Relaxed structures: R-3m BaSiF6(10-10) on R-3c Al2O3(01-12)

1 cell of BaSiF6(10-10) on 2 of Al2O3(01-12), with [1-210] along [20-2-1]; the film is strained by +3.1% and −4.8% in the plane and +1.3% along its normal. The learned potential PET-MAD placed the film on the substrate, for up to three pairs of terminations. DFT then relaxed up to 6 Å on each side of the interface, with the rest of the substrate held and the rest of the film rigid, and the same atoms of each slab alone.

The interface (40 Al, 9 Ba, 54 F, 60 O and 9 Si atoms), relaxed in r2SCAN+rVV10:
172
Lattice="4.7491 5.1145 0 -4.7491 5.1145 0 0 0 50.4" pbc="T T F"
O -0.766 3.574 6.871
O -1.608 6.132 6.869
O 3.141 6.132 6.869
O -0.766 8.689 6.871
Al -2.239 2.68 7.278
Al -0.135 5.237 7.278
Al 4.614 5.237 7.278
Al -2.239 7.795 7.278
O 0.93 1.597 7.784
O -3.304 4.154 7.784
O 1.445 4.154 7.784
O 0.93 6.712 7.784
Al 0.019 3.032 8.56
Al -2.392 5.589 8.559
Al 2.357 5.589 8.559
Al 0.019 8.146 8.56
O -1.639 2.291 9.008
O -0.735 4.849 9.009
O 4.014 4.849 9.009
O -1.639 7.406 9.008
O 0.736 3.118 10.286
O -3.111 5.676 10.285
O 1.638 5.676 10.285
O 0.736 8.232 10.286
Al -0.001 4.905 10.672
Al -2.373 7.463 10.671
Al 2.376 7.462 10.671
Al -0.001 10.02 10.672
O -0.92 1.233 11.379
O -1.454 3.791 11.379
O 3.295 3.791 11.379
O -0.92 6.348 11.379
Al 0 2.676 12.087
Al -2.375 5.233 12.087
Al 2.375 5.233 12.087
Al 0 7.79 12.087
O 1.647 1.909 12.442
O -4.022 4.466 12.442
O 0.727 4.466 12.442
O 1.647 7.023 12.442
O -0.727 2.763 13.787
O -1.647 5.32 13.787
O 3.102 5.32 13.787
O -0.727 7.878 13.787
Al 0 4.553 14.143
Al -2.374 7.11 14.143
Al 2.374 7.11 14.143
Al 0 9.668 14.143
O 1.454 3.438 14.851
O -3.829 5.995 14.851
O 0.92 5.995 14.851
O 1.454 8.553 14.851
Al 0 2.323 15.559
Al -2.374 4.881 15.559
Al 2.374 4.881 15.559
Al 0 7.438 15.559
O -0.727 4.114 15.914
O -1.647 6.671 15.914
O 3.102 6.671 15.914
O -0.727 9.228 15.914
O 0.727 2.411 17.259
O -3.102 4.968 17.259
O 1.647 4.968 17.259
O 0.727 7.525 17.259
Al 0 4.201 17.614
Al -2.374 6.758 17.614
Al 2.374 6.758 17.614
Al 0 9.315 17.614
O -1.453 3.082 18.315
O -0.92 5.638 18.308
O 3.829 5.645 18.316
O -1.457 8.204 18.306
Al -0.001 1.972 19.035
Al -2.371 4.522 19.028
Al 2.37 4.529 19.024
Al 0.002 7.079 19.007
O 0.732 3.757 19.421
O -3.105 6.315 19.402
O 1.642 6.314 19.413
O 0.732 8.868 19.396
O -0.72 2.04 20.73
O -1.644 4.562 20.706
O 3.106 4.609 20.697
O -0.748 7.14 20.655
Al -2.396 6.396 21.12
Al 2.376 6.412 21.136
Al 0.012 8.959 21.105
Al -0.002 3.827 21.151
O -3.827 5.284 21.825
O 1.433 2.732 21.911
O 0.922 5.269 21.922
O 1.436 7.822 21.869
Al 2.5 4.2 22.419
Al -0.137 6.761 22.364
Al -0.06 1.607 22.486
Al -2.309 4.221 22.472
O -1.602 5.882 22.791
O -0.77 8.423 22.785
O -0.808 3.287 22.93
O 3.124 5.888 22.87
F -3.235 4.101 24.153
F 0.752 1.322 24.328
F 4.099 4.779 25.196
Ba -1.468 2.428 25.411
Si -3.822 5.105 25.455
F -2.224 5.502 25.712
F 1.951 3.508 26.137
F 1.071 8.836 26.413
F 1.5 5.889 26.519
F 0.505 1.002 26.753
F -0.164 4.28 26.898
Si 1.425 4.43 27.423
Ba -0.931 7.05 27.47
F 3.034 4.647 27.939
F -1.806 2.749 28.237
F 1.349 3.006 28.356
F 0.87 5.333 28.749
F -2.321 5.065 28.837
F 0.719 8.542 28.955
Ba -0.086 0.989 29.575
Si -2.47 3.537 29.58
F -0.934 3.685 30.259
F -0.989 7.077 30.3
F 2.16 7.112 30.292
F -3.151 4.28 30.947
F 1.54 2.564 30.991
F 3.197 4.243 30.952
Ba 0.702 5.253 31.669
Si -1.675 7.809 31.666
F -0.142 7.947 32.345
F -0.197 1.11 32.386
F -1.798 6.26 32.378
F -0.76 3.391 33.038
F 2.39 3.428 33.033
F 2.332 6.826 33.077
Si -0.883 1.842 33.752
Ba -3.256 4.4 33.754
F 0.649 1.98 34.43
F 0.594 5.372 34.472
F 3.743 5.408 34.464
F -1.568 2.575 35.119
F 0.031 7.653 35.124
F -1.625 5.973 35.163
Ba 2.285 3.548 35.84
Si -0.091 6.104 35.838
F -0.215 4.555 36.549
F 1.441 6.242 36.516
F -3.363 4.519 36.557
F 0.823 1.686 37.21
F 3.915 5.121 37.248
F -0.776 6.837 37.205
Ba -1.686 2.708 37.943
Si -4.048 5.26 37.922
F -2.514 5.376 38.596
F 2.179 3.522 38.736
F 0.551 8.841 38.652
F 1.704 5.836 39.217
F 0.021 0.904 39.287
F -0.027 4.212 39.38
Ba -0.804 6.9 40.031
Si 1.515 4.36 40.05
F 3.065 4.464 40.721
F -1.995 2.835 40.768
F 1.366 2.852 40.864
F 0.875 5.196 41.33
F -2.422 5.155 41.392
F 0.602 8.605 41.595
Ba -0.223 1.096 42.019
Si -2.548 3.627 42.215
F -0.969 3.729 42.734
F 2.087 7.239 42.95
F -3.201 4.476 43.506

The strained slab of R-3m BaSiF6(10-10) alone (9 Ba, 54 F and 9 Si atoms), relaxed in r2SCAN+rVV10:
72
Lattice="4.7491 5.1145 0 -4.7491 5.1145 0 0 0 33.6" pbc="T T F"
F -3.306 4.324 7.081
F 0.912 1.563 7.643
F 3.961 5.083 7.842
Si -3.96 5.173 8.367
Ba -1.53 2.595 8.545
F -2.365 5.304 8.998
F 2.116 3.606 9.237
F 0.656 8.762 9.188
F 1.628 5.949 9.705
F 0.23 0.849 9.813
F -0.075 4.339 9.845
Si 1.475 4.442 10.515
Ba -0.951 7.018 10.537
F 3.014 4.59 11.189
F -1.783 2.791 11.268
F 1.285 2.964 11.344
F 0.81 5.277 11.832
F -2.317 5.079 11.908
F 0.751 8.543 11.962
Ba -0.075 0.985 12.616
Si -2.464 3.545 12.633
F -0.931 3.689 13.306
F -0.986 7.08 13.348
F 2.162 7.116 13.34
F 1.543 2.567 14.038
F 3.2 4.247 14
F -3.148 4.284 13.995
Ba 0.705 5.257 14.716
Si -1.672 7.813 14.714
F -0.195 1.113 15.433
F -1.795 6.264 15.425
F -0.139 7.951 15.392
F -0.757 3.395 16.086
F 2.392 3.431 16.081
F 2.335 6.83 16.124
Si -0.88 1.846 16.8
Ba -3.253 4.404 16.802
F 0.652 1.984 17.478
F 0.597 5.376 17.519
F 3.746 5.411 17.511
F -1.565 2.579 18.167
F -1.623 5.977 18.21
F 0.034 7.657 18.172
Ba 2.288 3.552 18.888
Si -0.089 6.108 18.886
F -3.361 4.523 19.605
F -0.212 4.559 19.597
F 1.444 6.246 19.564
F 0.826 1.69 20.258
F 3.918 5.125 20.296
F -0.774 6.841 20.253
Ba -1.684 2.712 20.99
Si -4.046 5.264 20.969
F -2.511 5.38 21.644
F 0.554 8.845 21.7
F 2.182 3.526 21.783
F 0.024 0.908 22.334
F 1.707 5.84 22.264
F -0.024 4.215 22.427
Si 1.518 4.364 23.098
Ba -0.802 6.904 23.078
F -1.992 2.839 23.815
F 3.068 4.468 23.769
F 1.369 2.856 23.912
F -2.419 5.159 24.44
F 0.878 5.2 24.378
F 0.604 8.609 24.642
Ba -0.22 1.1 25.067
Si -2.545 3.631 25.262
F -0.966 3.733 25.782
F 2.09 7.243 25.997
F -3.198 4.48 26.553
